Relaxed structures from a DFT study of F on O's site next to interstitial H in Y2O3 (Ia-3)

They can include metastable forms and reference structures, such as a clean host or a free molecule. Learned potentials proposed many of the starting structures, and made any amorphous part.

A periodic cell (FHO95Y64, charge +2), relaxed in HSE06:
161
Lattice="0 -10.5872 -10.5872 10.5872 0 10.5872 -10.5872 -10.5872 0" pbc="T T T"
O -1.572 -11.853 -9.432
O -4.131 -14.278 -9.317
O -6.565 -17.068 -8.986
Y -7.954 -18.521 -7.947
Y -4.95 -15.881 -7.942
Y -2.645 -13.238 -7.942
Y -0.342 -10.579 -7.94
O -6.567 -14.726 -6.903
O -4.016 -11.747 -6.905
O 1.277 -9.43 -6.887
O -4.14 -17.501 -6.568
O -1.141 -12.19 -6.573
O -6.453 -19.609 -6.537
O -8.976 -17.158 -6.465
O -3.687 -14.616 -6.458
O -1.599 -9.317 -6.465
Y -0.017 -7.924 -5.65
Y -5.293 -13.233 -5.647
Y -2.65 -16.226 -5.292
Y -7.945 -15.53 -5.303
Y -2.646 -10.931 -5.307
Y 2.586 -10.146 -5.214
Y -5.283 -18.517 -4.93
Y -0.003 -13.228 -4.946
O 1.643 -11.848 -4.171
O -3.695 -19.906 -4.127
O -6.904 -17.15 -4.136
O -1.592 -14.61 -4.148
O -3.686 -9.32 -4.137
O -1.162 -17.484 -4.019
O -6.458 -14.267 -4.022
O -4.131 -12.192 -4.028
O 1.156 -8.965 -4.017
O -1.155 -6.9 -4.026
O -4.028 -17.039 -3.691
O -9.32 -14.715 -3.689
O 1.279 -14.719 -3.699
O -1.251 -11.745 -3.702
O 4.016 -9.414 -3.671
Y -5.654 -15.895 -2.672
Y -0.34 -15.881 -2.651
Y -7.961 -13.237 -2.663
Y -2.614 -13.227 -2.679
Y -4.936 -10.573 -2.66
Y -2.648 -18.525 -2.643
Y 2.655 -13.236 -2.638
Y 0.345 -10.587 -2.632
Y 5.641 -10.583 -2.627
Y -2.643 -7.938 -2.649
Y 2.648 -7.923 -2.618
Y -0.347 -5.293 -2.648
O -1.269 -20.005 -1.603
O 1.268 -17.041 -1.605
O -4.014 -14.728 -1.629
O 4.023 -11.747 -1.606
O -1.264 -9.434 -1.609
O 1.272 -6.444 -1.598
O -6.557 -11.742 -1.534
O -1.159 -14.277 -1.275
O -9.433 -12.172 -1.27
O 1.155 -12.194 -1.283
O -4.125 -8.988 -1.268
O 6.453 -8.976 -1.263
O 4.135 -6.891 -1.263
O -1.151 -3.685 -1.271
O -6.902 -14.612 -1.176
O 3.69 -14.614 -1.161
O -3.664 -11.858 -1.194
O 6.902 -11.853 -1.151
O 1.603 -9.315 -1.16
O -1.603 -6.564 -1.163
O -1.613 -17.138 -1.149
Y -5.24 -13.275 -0.504
Y -0.012 -18.516 -0.347
Y 5.295 -13.233 -0.341
Y 0 -7.938 -0.348
Y -7.985 -10.882 -0.054
Y 2.644 -16.226 -0.002
Y -2.639 -15.535 -0.01
Y 2.649 -10.931 0.003
Y -2.626 -10.242 -0.017
Y 7.942 -10.236 0.003
Y 2.653 -5.649 -0.004
Y -2.65 -4.949 -0.004
Y 0.002 -13.232 0.34
Y -5.283 -7.923 0.324
Y -0.02 -2.645 0.326
Y 5.295 -7.941 0.352
O -3.691 -6.565 1.149
O 1.591 -14.616 1.154
O -1.616 -11.859 1.161
O -6.857 -9.386 1.174
O 3.69 -9.312 1.157
O 6.888 -6.529 1.167
O 1.605 -4.023 1.163
O 1.165 -17.498 1.271
O -4.229 -14.191 1.291
O 4.131 -12.19 1.269
O -1.156 -8.983 1.265
O 9.434 -8.978 1.272
O 1.156 -6.895 1.269
O -6.234 -12.352 1.476
O -1.299 -14.721 1.604
O 1.263 -11.747 1.598
O -4.003 -9.413 1.61
O 6.567 -9.417 1.605
O 4.017 -6.442 1.619
O -1.262 -4.137 1.596
O 1.351 -1.158 1.612
H -5.544 -12.981 1.792
Y 0.344 -15.877 2.642
Y -2.625 -13.227 2.647
Y 2.645 -13.231 2.643
Y -0.345 -10.582 2.646
Y 4.949 -10.588 2.646
Y -2.623 -7.917 2.642
Y 7.939 -7.937 2.643
Y 0.318 -5.335 2.642
Y 5.63 -5.311 2.649
Y 2.517 -2.753 2.643
Y -5.54 -10.441 2.674
Y 2.644 -7.95 2.651
O -4.091 -11.766 3.711
O 1.265 -9.43 3.694
O -1.274 -6.454 3.695
O 9.319 -6.451 3.689
O 4.023 -4.061 3.688
O 1.148 -14.279 4.02
O -1.184 -12.187 4.023
O 4.132 -8.983 4.025
O 6.448 -6.893 4.023
O 1.145 -3.705 4.019
O 3.689 -11.858 4.132
O -1.615 -9.316 4.134
O 1.6 -6.562 4.138
O 6.906 -4.032 4.144
F 3.653 -1.267 4.176
Y -0.001 -7.947 4.958
Y 5.383 -2.727 4.998
Y -2.645 -10.925 5.307
Y 2.648 -10.245 5.29
Y 7.95 -5.653 5.304
Y 2.645 -4.962 5.311
Y -0.008 -13.236 5.635
Y 5.295 -7.945 5.637
O 1.597 -11.857 6.453
O 3.69 -6.564 6.451
O 8.976 -4.022 6.454
O 1.157 -8.981 6.569
O 4.146 -3.696 6.559
O 6.455 -1.61 6.571
O -1.276 -11.738 6.893
O 4.021 -9.435 6.907
O 6.565 -6.456 6.899
Y 0.328 -10.58 7.922
Y 2.646 -7.931 7.927
Y 4.955 -5.3 7.951
Y 7.946 -2.644 7.954
O 6.567 -4.133 8.98
O 4.134 -6.904 9.316
O 1.607 -9.317 9.439

A periodic cell (FHO95Y64), relaxed in HSE06:
161
Lattice="0 -10.5872 -10.5872 10.5872 0 10.5872 -10.5872 -10.5872 0" pbc="T T T"
O -1.605 -11.853 -9.424
O -4.134 -14.275 -9.316
O -6.565 -17.038 -8.985
Y -7.945 -18.53 -7.937
Y -4.959 -15.872 -7.938
Y -2.645 -13.237 -7.941
Y -0.349 -10.59 -7.934
O -6.579 -14.706 -6.889
O -3.999 -11.747 -6.898
O 1.264 -9.433 -6.899
O -6.457 -19.57 -6.562
O -4.139 -17.487 -6.564
O -1.157 -12.191 -6.558
O -3.683 -14.618 -6.457
O -8.98 -17.178 -6.45
O -1.617 -9.315 -6.442
Y -5.286 -13.25 -5.637
Y -0.001 -7.942 -5.638
Y -2.654 -16.234 -5.3
Y -7.943 -15.547 -5.295
Y -2.65 -10.936 -5.297
Y 2.644 -10.239 -5.292
Y -5.296 -18.53 -4.946
Y 0.004 -13.229 -4.949
O -3.699 -19.903 -4.127
O -6.894 -17.156 -4.132
O -1.605 -14.613 -4.142
O 1.607 -11.86 -4.14
O -3.765 -9.323 -4.136
O -1.157 -17.485 -4.02
O -6.444 -14.281 -4.012
O -4.12 -12.199 -4.01
O 1.155 -8.983 -4.025
O -1.163 -6.894 -4.026
O -4.021 -17.04 -3.686
O -9.306 -14.699 -3.691
O 1.269 -14.731 -3.69
O -1.272 -11.743 -3.69
O 4.019 -9.433 -3.685
Y -0.361 -15.874 -2.655
Y -2.631 -13.252 -2.652
Y -0.34 -5.269 -2.664
Y -2.648 -18.535 -2.649
Y -5.637 -15.884 -2.647
Y -7.939 -13.242 -2.631
Y 2.648 -13.234 -2.647
Y -4.866 -10.645 -2.588
Y 0.348 -10.586 -2.648
Y 5.639 -10.591 -2.644
Y -2.645 -7.929 -2.647
Y 2.643 -7.938 -2.647
O -1.267 -20.01 -1.591
O 1.263 -17.023 -1.605
O -4.02 -14.719 -1.61
O 4.027 -11.755 -1.608
O -6.543 -11.712 -1.614
O -1.275 -9.424 -1.612
O 1.268 -6.444 -1.613
O -1.161 -14.283 -1.279
O 1.157 -12.201 -1.3
O -4.132 -8.988 -1.268
O 6.453 -8.984 -1.267
O 4.133 -6.899 -1.271
O -1.155 -3.682 -1.272
O -1.604 -17.152 -1.158
O 3.692 -14.616 -1.158
O -9.42 -12.179 -1.24
O -3.669 -11.858 -1.157
O 6.899 -11.858 -1.154
O 1.602 -9.311 -1.163
O -1.612 -6.562 -1.168
O -6.884 -14.607 -1.143
Y -0.016 -18.525 -0.332
Y -5.294 -13.242 -0.342
Y 5.285 -13.229 -0.331
Y -0.001 -7.939 -0.34
Y 2.648 -16.201 0.031
Y -2.649 -15.539 -0.002
Y -7.939 -10.926 0.006
Y 2.652 -10.926 -0.006
Y -2.614 -10.232 0.034
Y 7.937 -10.244 0.001
Y 2.643 -5.634 -0.007
Y -2.648 -4.945 -0.003
Y 0.001 -13.233 0.332
Y -5.294 -7.939 0.349
Y 5.294 -7.939 0.344
Y -0.002 -2.64 0.349
O 1.594 -14.595 1.178
O -1.607 -11.867 1.168
O -6.9 -9.312 1.157
O 3.698 -9.305 1.171
O -3.691 -6.564 1.158
O 6.902 -6.565 1.16
O 1.604 -4.014 1.156
O 1.163 -17.486 1.263
O -4.157 -14.288 1.255
O -6.457 -12.188 1.261
O 4.119 -12.178 1.289
O -1.152 -8.988 1.277
O 9.43 -8.979 1.278
O 1.162 -6.876 1.262
O 1.252 -11.728 1.503
O -1.284 -14.73 1.595
O -4.026 -9.428 1.607
O 6.569 -9.425 1.61
O 4.031 -6.435 1.592
O -1.27 -4.132 1.601
O 1.27 -1.148 1.612
Y 0.337 -15.889 2.643
Y -2.674 -13.235 2.637
Y -5.65 -10.585 2.649
Y -2.636 -7.954 2.647
Y 2.654 -7.904 2.641
Y 7.946 -7.939 2.642
Y 0.346 -5.282 2.641
Y 5.635 -5.284 2.635
Y 2.643 -2.641 2.645
Y 2.545 -13.144 2.738
Y -0.303 -10.664 2.717
Y 4.958 -10.591 2.653
O 1.23 -9.297 3.608
O -4.064 -11.75 3.684
O 9.308 -6.457 3.689
O -1.272 -6.448 3.685
O 4.017 -4.135 3.685
O 1.135 -14.373 4.037
O -1.29 -12.24 4.036
O 6.44 -6.902 4.017
O 1.16 -3.677 4.024
H 1.189 -11.786 4.075
O 4.088 -9.007 4.077
O 1.605 -6.527 4.132
O 6.876 -4.032 4.127
O 3.676 -1.271 4.134
O 3.781 -11.851 4.155
O -1.601 -9.328 4.153
Y -0.006 -7.915 4.93
Y 5.285 -2.648 4.946
Y 2.458 -10.357 5.114
Y -2.668 -10.942 5.289
Y 7.961 -5.609 5.292
Y 2.644 -4.94 5.288
Y 0.064 -13.152 5.574
Y 5.319 -7.899 5.581
O 3.69 -6.606 6.445
O 8.995 -4.006 6.438
O 1.194 -8.989 6.532
O 1.655 -11.833 6.568
O 4.136 -3.709 6.564
O 6.446 -1.61 6.566
O -1.254 -11.72 6.89
F 4.004 -9.466 6.945
O 6.564 -6.447 6.879
Y 4.953 -5.292 7.945
Y 7.958 -2.642 7.926
Y 0.36 -10.585 7.952
Y 2.562 -7.86 7.96
O 6.564 -4.135 8.978
O 4.116 -6.913 9.305
O 1.614 -9.291 9.418

A periodic cell (FHO95Y64, charge -1, net moment 1 μB), relaxed in HSE06:
161
Lattice="0 -10.5872 -10.5872 10.5872 0 10.5872 -10.5872 -10.5872 0" pbc="T T T"
O -1.613 -11.861 -9.425
O -4.143 -14.273 -9.312
O -6.567 -17.035 -8.975
Y -7.945 -18.526 -7.94
Y -4.966 -15.869 -7.937
Y -2.646 -13.232 -7.936
Y -0.345 -10.593 -7.935
O -6.582 -14.7 -6.892
O -3.996 -11.746 -6.9
O 1.272 -9.431 -6.903
O -6.455 -19.559 -6.564
O -4.143 -17.489 -6.562
O -1.148 -12.206 -6.563
O -3.689 -14.617 -6.456
O -1.586 -9.328 -6.451
O -8.97 -17.17 -6.45
Y -5.279 -13.245 -5.63
Y 0.003 -7.941 -5.642
Y -2.672 -16.213 -5.29
Y -7.94 -15.539 -5.295
Y -2.646 -10.925 -5.287
Y 2.642 -10.234 -5.294
Y 0.018 -13.251 -4.95
Y -5.299 -18.528 -4.947
O -3.688 -19.898 -4.142
O -6.897 -17.154 -4.142
O -1.608 -14.61 -4.135
O 1.608 -11.858 -4.142
O -3.701 -9.311 -4.142
O -1.173 -17.471 -4.012
O -6.444 -14.283 -4.013
O -4.127 -12.19 -4.015
O 1.154 -8.985 -4.026
O -1.158 -6.899 -4.021
O -4.026 -17.039 -3.687
O -9.308 -14.71 -3.689
O 1.276 -14.733 -3.692
O -1.264 -11.748 -3.688
O 4.023 -9.432 -3.689
Y 2.644 -13.246 -2.663
Y -4.951 -10.573 -2.656
Y -2.661 -7.94 -2.658
Y 2.64 -7.937 -2.654
Y -0.348 -5.277 -2.664
Y -2.655 -18.529 -2.638
Y -5.637 -15.882 -2.647
Y -0.339 -15.865 -2.64
Y -7.935 -13.253 -2.611
Y -2.646 -13.228 -2.642
Y 0.346 -10.589 -2.648
Y 5.64 -10.595 -2.648
O -1.276 -20.009 -1.607
O 1.261 -17.039 -1.592
O -4.02 -14.722 -1.609
O -6.555 -11.745 -1.591
O 4.027 -11.744 -1.606
O -1.268 -9.427 -1.596
O 1.262 -6.453 -1.616
O -1.161 -14.278 -1.27
O 1.161 -12.197 -1.292
O -4.133 -8.981 -1.261
O 6.456 -8.989 -1.281
O 4.136 -6.911 -1.304
O -1.163 -3.686 -1.27
O -1.615 -17.152 -1.157
O 3.685 -14.606 -1.154
O -9.433 -12.197 -1.237
O 6.897 -11.859 -1.158
O 1.605 -9.307 -1.167
O -1.604 -6.564 -1.152
O -6.879 -14.618 -1.147
O -3.677 -11.855 -1.148
Y -0.004 -18.523 -0.346
Y -5.288 -13.238 -0.333
Y 5.279 -13.226 -0.33
Y 0.008 -7.943 -0.321
Y 2.641 -16.211 0.016
Y -2.669 -15.544 0.016
Y -7.94 -10.933 0.001
Y 2.656 -10.905 -0.002
Y -2.637 -10.238 0.01
Y 7.944 -10.248 0
Y 2.634 -5.627 -0.029
Y -2.652 -4.947 -0.003
Y 0.002 -13.24 0.329
Y 5.307 -7.938 0.32
Y -5.293 -7.937 0.355
Y -0.007 -2.645 0.352
O 1.592 -4.015 1.15
O 1.595 -14.581 1.179
O -1.611 -11.871 1.188
O -6.9 -9.31 1.155
O 3.708 -9.274 1.179
O -3.684 -6.566 1.171
O 6.904 -6.582 1.17
O 1.161 -17.483 1.267
O -4.168 -14.305 1.271
O -6.458 -12.176 1.267
O 4.105 -12.171 1.29
O -1.143 -9.003 1.295
O 9.449 -8.999 1.262
O 1.189 -6.874 1.287
O 1.244 -11.701 1.515
O 4.056 -6.399 1.485
O -1.283 -14.732 1.598
O -4.02 -9.428 1.615
O 6.577 -9.437 1.593
O -1.281 -4.14 1.604
O 1.261 -1.144 1.601
Y 0.345 -15.883 2.645
Y -2.706 -13.277 2.642
Y -5.654 -10.582 2.647
Y 4.959 -10.588 2.647
Y -2.639 -7.954 2.648
Y 7.963 -7.946 2.642
Y 0.332 -5.29 2.644
Y 2.636 -2.629 2.643
Y -0.36 -10.722 2.69
Y 2.824 -7.74 2.706
Y 5.593 -5.361 2.734
Y 2.545 -13.123 2.75
F 1.272 -9.26 3.576
O 4.026 -4.031 3.646
O -4.061 -11.745 3.684
O 9.341 -6.459 3.688
O -1.305 -6.445 3.699
O 1.139 -14.35 4.039
O -1.304 -12.262 4.03
O 4.071 -9.069 4.037
O 6.554 -6.962 4.038
O 1.166 -3.7 4.014
H 1.168 -11.674 4.107
O 3.67 -1.241 4.133
O 3.781 -11.865 4.175
O -1.538 -9.343 4.151
O 1.513 -6.565 4.162
O 6.867 -4.048 4.154
Y 5.275 -2.637 4.939
Y -0.059 -7.877 4.998
Y 2.723 -4.999 5.232
Y -2.665 -10.95 5.293
Y 2.631 -10.343 5.307
Y 7.955 -5.643 5.298
Y 0.066 -13.148 5.582
Y 5.215 -7.877 5.585
O 8.999 -4.009 6.443
O 1.144 -9.015 6.502
O 1.663 -11.855 6.594
O 3.643 -6.56 6.556
O 4.145 -3.699 6.554
O 6.453 -1.6 6.565
O -1.258 -11.73 6.887
O 3.999 -9.446 6.898
O 6.548 -6.443 6.896
Y 7.951 -2.656 7.923
Y 0.349 -10.597 7.959
Y 2.644 -7.953 7.95
Y 4.938 -5.297 7.954
O 6.561 -4.126 8.99
O 4.123 -6.905 9.346
O 1.589 -9.321 9.43

A periodic cell (FHO95Y64, charge +2), relaxed in DD-r2SCAN (26.7% exact exchange):
161
Lattice="0 -10.5661 -10.5661 10.5661 0 10.5661 -10.5661 -10.5661 0" pbc="T T T"
O -1.571 -11.83 -9.412
O -4.123 -14.25 -9.297
O -6.551 -17.035 -8.966
Y -7.938 -18.485 -7.929
Y -4.942 -15.851 -7.924
Y -2.64 -13.213 -7.925
Y -0.342 -10.559 -7.922
O -6.555 -14.698 -6.888
O -4.008 -11.725 -6.89
O 1.275 -9.414 -6.872
O -4.133 -17.468 -6.554
O -1.138 -12.168 -6.558
O -6.442 -19.571 -6.521
O -8.959 -17.125 -6.449
O -3.679 -14.588 -6.443
O -1.597 -9.299 -6.449
Y -5.283 -13.208 -5.632
Y -0.016 -7.91 -5.635
Y -2.645 -16.194 -5.28
Y -7.93 -15.502 -5.29
Y -2.641 -10.908 -5.294
Y 2.583 -10.131 -5.205
Y -5.273 -18.481 -4.92
Y -0.004 -13.205 -4.935
O 1.642 -11.829 -4.165
O -3.688 -19.867 -4.118
O -6.891 -17.117 -4.126
O -1.59 -14.583 -4.137
O -3.679 -9.302 -4.127
O -1.16 -17.451 -4.009
O -6.445 -14.239 -4.012
O -4.123 -12.169 -4.017
O 1.154 -8.95 -4.008
O -1.153 -6.887 -4.016
O -4.021 -17.007 -3.681
O -9.302 -14.686 -3.679
O 1.275 -14.692 -3.689
O -1.248 -11.722 -3.693
O 4.008 -9.397 -3.663
Y -5.641 -15.864 -2.664
Y -7.944 -13.21 -2.655
Y -2.61 -13.203 -2.672
Y -4.929 -10.554 -2.653
Y -2.643 -18.489 -2.635
Y -0.339 -15.851 -2.643
Y 2.648 -13.212 -2.63
Y 0.343 -10.566 -2.627
Y 5.627 -10.563 -2.62
Y -2.637 -7.924 -2.642
Y 2.642 -7.908 -2.612
Y -0.345 -5.283 -2.641
O -1.266 -19.967 -1.598
O 1.265 -17.009 -1.6
O -4.006 -14.7 -1.625
O 4.015 -11.725 -1.602
O -1.261 -9.416 -1.606
O 1.269 -6.431 -1.594
O -6.543 -11.72 -1.53
O -1.158 -14.249 -1.27
O -9.412 -12.15 -1.263
O 1.152 -12.171 -1.28
O -4.117 -8.971 -1.264
O 6.439 -8.959 -1.258
O 4.126 -6.878 -1.258
O -1.15 -3.677 -1.266
O -6.888 -14.583 -1.169
O 3.682 -14.586 -1.157
O -3.657 -11.836 -1.188
O 1.6 -9.298 -1.157
O -1.601 -6.551 -1.159
O -1.61 -17.105 -1.145
O 6.887 -11.83 -1.147
Y -5.229 -13.249 -0.497
Y -0.012 -18.48 -0.342
Y 5.284 -13.208 -0.337
Y 0 -7.923 -0.345
Y 2.638 -16.193 0
Y -2.635 -15.506 -0.007
Y -7.965 -10.863 -0.048
Y 2.643 -10.909 0.004
Y -2.621 -10.224 -0.015
Y 7.926 -10.218 0.005
Y 2.646 -5.635 -0.001
Y -2.645 -4.941 -0.003
Y 0.001 -13.206 0.339
Y -5.272 -7.908 0.323
Y -0.02 -2.641 0.326
Y 5.283 -7.925 0.352
O -3.683 -6.552 1.148
O 1.588 -14.587 1.153
O -1.613 -11.836 1.161
O -6.844 -9.367 1.175
O 3.681 -9.295 1.156
O 6.874 -6.517 1.167
O 1.602 -4.014 1.164
O 1.162 -17.464 1.271
O -4.219 -14.165 1.289
O 4.123 -12.167 1.268
O -1.153 -8.966 1.264
O 9.414 -8.96 1.271
O 1.153 -6.882 1.267
O -6.232 -12.321 1.468
O -1.295 -14.693 1.603
O 1.26 -11.724 1.597
O -3.995 -9.395 1.608
O 6.553 -9.399 1.604
O 4.007 -6.429 1.619
O -1.26 -4.129 1.594
O 1.346 -1.155 1.613
H -5.552 -12.943 1.797
Y 0.341 -15.847 2.639
Y -2.621 -13.203 2.643
Y 2.639 -13.206 2.64
Y -0.343 -10.563 2.642
Y 4.94 -10.568 2.642
Y -2.618 -7.903 2.637
Y 2.637 -7.936 2.647
Y 7.922 -7.921 2.64
Y 0.315 -5.324 2.639
Y 5.617 -5.3 2.646
Y 2.51 -2.742 2.644
Y -5.53 -10.422 2.671
O -4.086 -11.745 3.702
O 1.261 -9.412 3.688
O -1.271 -6.442 3.689
O 9.299 -6.439 3.683
O 4.014 -4.047 3.679
O 1.145 -14.25 4.014
O -1.183 -12.164 4.017
O 4.123 -8.966 4.019
O 6.434 -6.88 4.017
O 1.142 -3.699 4.015
O 3.681 -11.836 4.126
O -1.614 -9.299 4.126
O 1.597 -6.55 4.131
O 6.89 -4.024 4.136
F 3.65 -1.262 4.159
Y -0.002 -7.932 4.951
Y 5.368 -2.718 4.991
Y -2.64 -10.902 5.298
Y 2.642 -10.228 5.282
Y 7.933 -5.64 5.294
Y 2.639 -4.955 5.301
Y -0.008 -13.21 5.624
Y 5.284 -7.931 5.626
O 1.594 -11.834 6.443
O 3.682 -6.551 6.44
O 8.957 -4.014 6.442
O 4.135 -3.688 6.546
O 1.154 -8.964 6.558
O 6.441 -1.606 6.559
O -1.274 -11.715 6.882
O 4.013 -9.417 6.895
O 6.551 -6.444 6.887
Y 0.327 -10.56 7.91
Y 2.64 -7.917 7.914
Y 4.946 -5.291 7.936
Y 7.93 -2.639 7.939
O 6.553 -4.125 8.963
O 4.125 -6.892 9.299
O 1.605 -9.3 9.423

A periodic cell (FHO95Y64), relaxed in DD-r2SCAN (26.7% exact exchange):
161
Lattice="0 -10.5661 -10.5661 10.5661 0 10.5661 -10.5661 -10.5661 0" pbc="T T T"
O -1.601 -11.831 -9.403
O -4.124 -14.248 -9.296
O -6.55 -17.006 -8.966
Y -7.928 -18.494 -7.92
Y -4.95 -15.841 -7.92
Y -2.638 -13.212 -7.923
Y -0.346 -10.569 -7.916
O -6.565 -14.676 -6.876
O -3.99 -11.724 -6.883
O 1.262 -9.415 -6.884
O -6.443 -19.532 -6.547
O -4.129 -17.454 -6.549
O -1.154 -12.168 -6.543
O -8.96 -17.145 -6.435
O -3.674 -14.591 -6.442
O -1.613 -9.298 -6.427
Y -5.273 -13.225 -5.622
Y 0.001 -7.927 -5.623
Y -2.647 -16.201 -5.288
Y -7.926 -15.518 -5.283
Y -2.643 -10.913 -5.285
Y 2.64 -10.222 -5.28
Y -5.284 -18.494 -4.936
Y 0.005 -13.204 -4.939
O -3.691 -19.865 -4.117
O -6.88 -17.123 -4.122
O -1.6 -14.584 -4.132
O 1.605 -11.837 -4.13
O -3.758 -9.306 -4.127
O -1.153 -17.452 -4.01
O -6.43 -14.253 -4.003
O -4.112 -12.175 -4.001
O 1.154 -8.966 -4.016
O -1.16 -6.882 -4.017
O -4.011 -17.007 -3.677
O -9.287 -14.671 -3.681
O 1.268 -14.702 -3.681
O -1.269 -11.72 -3.68
O 4.012 -9.415 -3.676
Y -0.337 -5.261 -2.658
Y -2.641 -18.499 -2.642
Y -5.623 -15.854 -2.64
Y -0.357 -15.843 -2.647
Y -7.922 -13.217 -2.623
Y -2.626 -13.225 -2.645
Y 2.644 -13.209 -2.64
Y -4.861 -10.622 -2.586
Y 0.346 -10.566 -2.641
Y 5.627 -10.571 -2.637
Y -2.639 -7.915 -2.641
Y 2.638 -7.923 -2.641
O -1.262 -19.971 -1.587
O 1.262 -16.99 -1.599
O -4.011 -14.69 -1.606
O -6.531 -11.688 -1.611
O 4.02 -11.733 -1.603
O -1.272 -9.406 -1.607
O 1.266 -6.432 -1.608
O -1.158 -14.255 -1.275
O 1.156 -12.178 -1.295
O -4.125 -8.971 -1.266
O 6.442 -8.967 -1.262
O 4.126 -6.887 -1.267
O -1.152 -3.676 -1.267
O -1.6 -17.119 -1.154
O 3.686 -14.588 -1.155
O -9.401 -12.157 -1.235
O -3.662 -11.834 -1.154
O 6.888 -11.836 -1.15
O 1.6 -9.293 -1.159
O -1.608 -6.55 -1.165
O -6.868 -14.579 -1.139
Y -0.013 -18.488 -0.328
Y -5.282 -13.215 -0.339
Y 5.276 -13.204 -0.326
Y 0 -7.925 -0.335
Y 2.644 -16.168 0.032
Y -2.642 -15.51 0
Y -7.923 -10.903 0.008
Y 2.648 -10.904 -0.005
Y -2.609 -10.216 0.034
Y 7.923 -10.226 0.003
Y 2.639 -5.622 -0.006
Y -2.641 -4.938 -0.001
Y 0.002 -13.208 0.332
Y -5.282 -7.925 0.349
Y 5.285 -7.924 0.343
Y -0.001 -2.636 0.349
O 1.594 -14.566 1.179
O -1.604 -11.845 1.166
O -6.886 -9.295 1.157
O 3.692 -9.288 1.171
O -3.681 -6.552 1.158
O 6.89 -6.553 1.159
O 1.602 -4.007 1.155
O 1.162 -17.453 1.262
O -4.147 -14.26 1.253
O -6.443 -12.165 1.259
O 4.111 -12.157 1.289
O -1.147 -8.973 1.277
O 9.413 -8.962 1.277
O 1.161 -6.864 1.261
O 1.25 -11.705 1.502
O -1.28 -14.701 1.594
O -4.017 -9.41 1.604
O 6.557 -9.407 1.608
O 4.024 -6.423 1.59
O -1.266 -4.125 1.6
O 1.268 -1.147 1.611
Y 0.336 -15.858 2.64
Y -2.668 -13.21 2.633
Y -5.636 -10.565 2.645
Y -2.63 -7.939 2.644
Y 2.649 -7.89 2.637
Y 7.931 -7.924 2.638
Y 0.345 -5.272 2.638
Y 5.623 -5.275 2.631
Y 2.639 -2.637 2.641
Y 2.543 -13.12 2.733
Y -0.3 -10.643 2.712
Y 4.952 -10.571 2.65
O 1.229 -9.278 3.603
O -4.055 -11.727 3.678
O -1.268 -6.436 3.679
O 9.291 -6.445 3.683
O 4.01 -4.128 3.679
O 1.133 -14.346 4.031
O -1.288 -12.218 4.029
O 6.429 -6.888 4.01
O 1.159 -3.67 4.018
H 1.187 -11.76 4.073
O -1.596 -9.31 4.146
O 4.082 -8.989 4.071
O 1.604 -6.515 4.126
O 6.863 -4.025 4.12
O 3.669 -1.269 4.128
O 3.776 -11.827 4.15
Y -0.003 -7.901 4.923
Y 5.276 -2.643 4.939
Y 2.459 -10.336 5.111
Y -2.662 -10.919 5.28
Y 7.946 -5.597 5.282
Y 2.64 -4.933 5.279
Y 0.064 -13.127 5.564
Y 5.307 -7.885 5.571
O 3.683 -6.593 6.434
O 8.98 -3.997 6.426
O 1.194 -8.972 6.521
O 1.655 -11.809 6.56
O 4.129 -3.702 6.552
O 6.434 -1.608 6.555
O -1.25 -11.697 6.878
F 3.995 -9.445 6.924
O 6.551 -6.435 6.867
Y 0.358 -10.566 7.939
Y 2.561 -7.848 7.943
Y 4.946 -5.283 7.93
Y 7.944 -2.637 7.912
O 6.552 -4.127 8.961
O 4.109 -6.901 9.288
O 1.613 -9.274 9.401
